Relaxed structures: Fm-3m NdN(100) on Fm-3m Xe(111)

6 cells of NdN(100) on 5 of Xe(111), with [01-1] along [1-21]; the film is strained by +3.0% and −0.9% in the plane and −0.4% along its normal. The learned potential PET-MAD placed the film on the substrate, for up to three pairs of terminations. DFT then relaxed up to 6 Å on each side of the interface, with the rest of the substrate held and the rest of the film rigid, and the same atoms of each slab alone.

The interface (54 N, 54 Nd and 30 Xe atoms), relaxed in r2SCAN+rVV10:
138
Lattice="0 7.4966 0 -10.8204 -3.7483 0 0 0 56" pbc="T T F"
Xe -8.665 -2.508 6.986
Xe -6.501 1.241 6.986
Xe -2.173 1.24 6.986
Xe -4.337 4.989 6.986
Xe -0.009 4.989 6.986
Xe -6.504 -1.25 10.599
Xe -8.668 2.498 10.599
Xe -4.34 2.498 10.599
Xe -0.012 2.498 10.599
Xe -2.176 6.246 10.599
Xe -8.656 0 14.21
Xe -4.328 0 14.21
Xe 0 0 14.21
Xe -6.492 3.748 14.21
Xe -2.164 3.748 14.21
Xe -8.656 -2.499 17.744
Xe -6.492 1.249 17.744
Xe -2.164 1.249 17.744
Xe -4.328 4.998 17.744
Xe 0 4.998 17.744
Xe -6.507 -1.231 21.282
Xe -8.674 2.506 21.264
Xe -4.342 2.516 21.27
Xe -0.013 2.517 21.282
Xe -2.182 6.261 21.273
Xe -8.676 0.025 24.807
Xe -4.321 0.029 24.783
Xe -0.001 0.028 24.757
Xe -6.524 3.77 24.758
Xe -2.205 3.778 24.791
Nd -10.581 -0.001 28.402
Nd -6.971 -0.001 28.401
Nd -3.362 -0.001 28.401
Nd -10.578 3.748 28.402
Nd -6.976 3.748 28.401
Nd -3.37 3.748 28.401
N -8.773 -1.865 28.484
N -8.773 1.892 28.484
N -5.167 1.888 28.483
N -1.559 1.886 28.483
N -5.166 5.635 28.483
N -1.559 5.637 28.483
N -10.58 0.004 30.825
N -6.972 0.004 30.825
N -3.364 0.004 30.832
N -10.579 3.752 30.838
N -6.973 3.752 30.837
N -3.367 3.752 30.83
Nd -8.776 -1.874 30.883
Nd -8.776 1.877 30.883
Nd -5.169 1.876 30.882
Nd -1.563 1.875 30.883
Nd -5.169 5.624 30.882
Nd -1.563 5.625 30.883
N -8.776 -1.871 33.453
Nd -10.579 0.003 33.453
Nd -6.972 0.003 33.453
Nd -3.366 0.003 33.453
N -8.776 1.878 33.453
N -5.169 1.878 33.453
N -1.562 1.878 33.453
Nd -10.579 3.752 33.453
Nd -6.972 3.752 33.453
Nd -3.366 3.752 33.453
N -5.169 5.626 33.453
N -1.562 5.626 33.453
Nd -8.776 -1.871 36.014
N -10.579 0.003 36.014
N -6.972 0.003 36.014
N -3.366 0.003 36.014
Nd -8.776 1.878 36.014
Nd -5.169 1.878 36.014
Nd -1.562 1.878 36.014
N -10.579 3.752 36.014
N -6.972 3.752 36.014
N -3.366 3.752 36.014
Nd -5.169 5.626 36.014
Nd -1.562 5.626 36.014
N -8.776 -1.871 38.575
Nd -10.579 0.003 38.575
Nd -6.972 0.003 38.575
Nd -3.366 0.003 38.575
N -8.776 1.878 38.575
N -5.169 1.878 38.575
N -1.562 1.878 38.575
Nd -10.579 3.752 38.575
Nd -6.972 3.752 38.575
Nd -3.366 3.752 38.575
N -5.169 5.626 38.575
N -1.562 5.626 38.575
Nd -8.776 -1.871 41.136
N -10.579 0.003 41.136
N -6.972 0.003 41.136
N -3.366 0.003 41.136
Nd -8.776 1.878 41.136
Nd -5.169 1.878 41.136
Nd -1.562 1.878 41.136
N -10.579 3.752 41.136
N -6.972 3.752 41.136
N -3.366 3.752 41.136
Nd -5.169 5.626 41.136
Nd -1.562 5.626 41.136
N -8.776 -1.871 43.697
Nd -10.579 0.003 43.697
Nd -6.972 0.003 43.697
Nd -3.366 0.003 43.697
N -8.776 1.878 43.697
N -5.169 1.878 43.697
N -1.562 1.878 43.697
Nd -10.579 3.752 43.697
Nd -6.972 3.752 43.697
Nd -3.366 3.752 43.697
N -5.169 5.626 43.697
N -1.562 5.626 43.697
Nd -8.772 -1.87 46.337
Nd -8.772 1.878 46.337
Nd -5.165 1.878 46.337
Nd -1.558 1.878 46.337
Nd -5.165 5.626 46.337
Nd -1.558 5.626 46.337
N -10.582 0.004 46.433
N -6.975 0.004 46.433
N -3.368 0.004 46.433
N -10.582 3.753 46.433
N -6.975 3.753 46.433
N -3.368 3.753 46.433
N -8.778 -1.88 48.795
N -8.778 1.869 48.795
N -5.171 1.869 48.795
N -1.565 1.869 48.795
N -5.171 5.617 48.795
N -1.565 5.617 48.795
Nd -10.576 0.005 48.903
Nd -6.97 0.005 48.903
Nd -3.363 0.005 48.903
Nd -10.576 3.753 48.903
Nd -6.97 3.753 48.903
Nd -3.363 3.753 48.903

The strained slab of Fm-3m NdN(100) alone (54 N and 54 Nd atoms), relaxed in r2SCAN+rVV10:
108
Lattice="0 7.4966 0 -10.8204 -3.7483 0 0 0 34.56" pbc="T T F"
Nd -10.574 0.011 7.105
Nd -6.967 0.012 7.105
Nd -3.36 0.012 7.105
Nd -10.574 3.76 7.105
Nd -6.967 3.76 7.105
Nd -3.36 3.761 7.105
N -8.787 -1.886 7.191
N -8.787 1.863 7.191
N -5.181 1.862 7.191
N -1.573 1.863 7.191
N -5.18 5.611 7.191
N -1.574 5.611 7.191
N -10.578 0.007 9.534
N -6.972 0.007 9.534
N -3.365 0.007 9.534
N -10.579 3.755 9.534
N -6.972 3.755 9.534
N -3.365 3.755 9.534
Nd -8.774 -1.869 9.587
Nd -8.774 1.879 9.587
Nd -5.167 1.88 9.587
Nd -1.56 1.88 9.587
Nd -5.167 5.628 9.587
Nd -1.561 5.628 9.587
N -8.775 -1.869 12.159
Nd -10.579 0.005 12.159
Nd -6.972 0.005 12.159
Nd -3.365 0.005 12.159
N -8.775 1.879 12.159
N -5.169 1.879 12.159
N -1.562 1.879 12.159
Nd -10.579 3.753 12.159
Nd -6.972 3.753 12.159
Nd -3.365 3.753 12.159
N -5.169 5.627 12.159
N -1.562 5.627 12.159
Nd -8.775 -1.869 14.721
N -10.579 0.005 14.721
N -6.972 0.005 14.721
N -3.365 0.005 14.721
Nd -8.775 1.879 14.721
Nd -5.169 1.879 14.721
Nd -1.562 1.879 14.721
N -10.579 3.753 14.721
N -6.972 3.753 14.721
N -3.365 3.753 14.721
Nd -5.169 5.627 14.721
Nd -1.562 5.627 14.721
N -8.775 -1.869 17.282
Nd -10.579 0.005 17.282
Nd -6.972 0.005 17.282
Nd -3.365 0.005 17.282
N -8.775 1.879 17.282
N -5.169 1.879 17.282
N -1.562 1.879 17.282
Nd -10.579 3.753 17.282
Nd -6.972 3.753 17.282
Nd -3.365 3.753 17.282
N -5.169 5.627 17.282
N -1.562 5.627 17.282
Nd -8.775 -1.869 19.843
N -10.579 0.005 19.843
N -6.972 0.005 19.843
N -3.365 0.005 19.843
Nd -8.775 1.879 19.843
Nd -5.169 1.879 19.843
Nd -1.562 1.879 19.843
N -10.579 3.753 19.843
N -6.972 3.753 19.843
N -3.365 3.753 19.843
Nd -5.169 5.627 19.843
Nd -1.562 5.627 19.843
N -8.775 -1.869 22.404
Nd -10.579 0.005 22.404
Nd -6.972 0.005 22.404
Nd -3.365 0.005 22.404
N -8.775 1.879 22.404
N -5.169 1.879 22.404
N -1.562 1.879 22.404
Nd -10.579 3.753 22.404
Nd -6.972 3.753 22.404
Nd -3.365 3.753 22.404
N -5.169 5.627 22.404
N -1.562 5.627 22.404
Nd -8.772 -1.869 25.044
Nd -8.772 1.879 25.044
Nd -5.165 1.88 25.044
Nd -1.558 1.88 25.044
Nd -5.165 5.628 25.044
Nd -1.558 5.628 25.044
N -10.582 0.006 25.14
N -6.975 0.006 25.14
N -3.368 0.006 25.14
N -10.582 3.754 25.14
N -6.975 3.754 25.14
N -3.368 3.754 25.14
N -8.778 -1.878 27.501
N -8.778 1.87 27.501
N -5.171 1.87 27.501
N -1.564 1.87 27.501
N -5.171 5.618 27.501
N -1.564 5.618 27.501
Nd -10.576 0.007 27.609
Nd -6.969 0.007 27.609
Nd -3.362 0.007 27.609
Nd -10.576 3.755 27.609
Nd -6.969 3.755 27.609
Nd -3.362 3.755 27.609
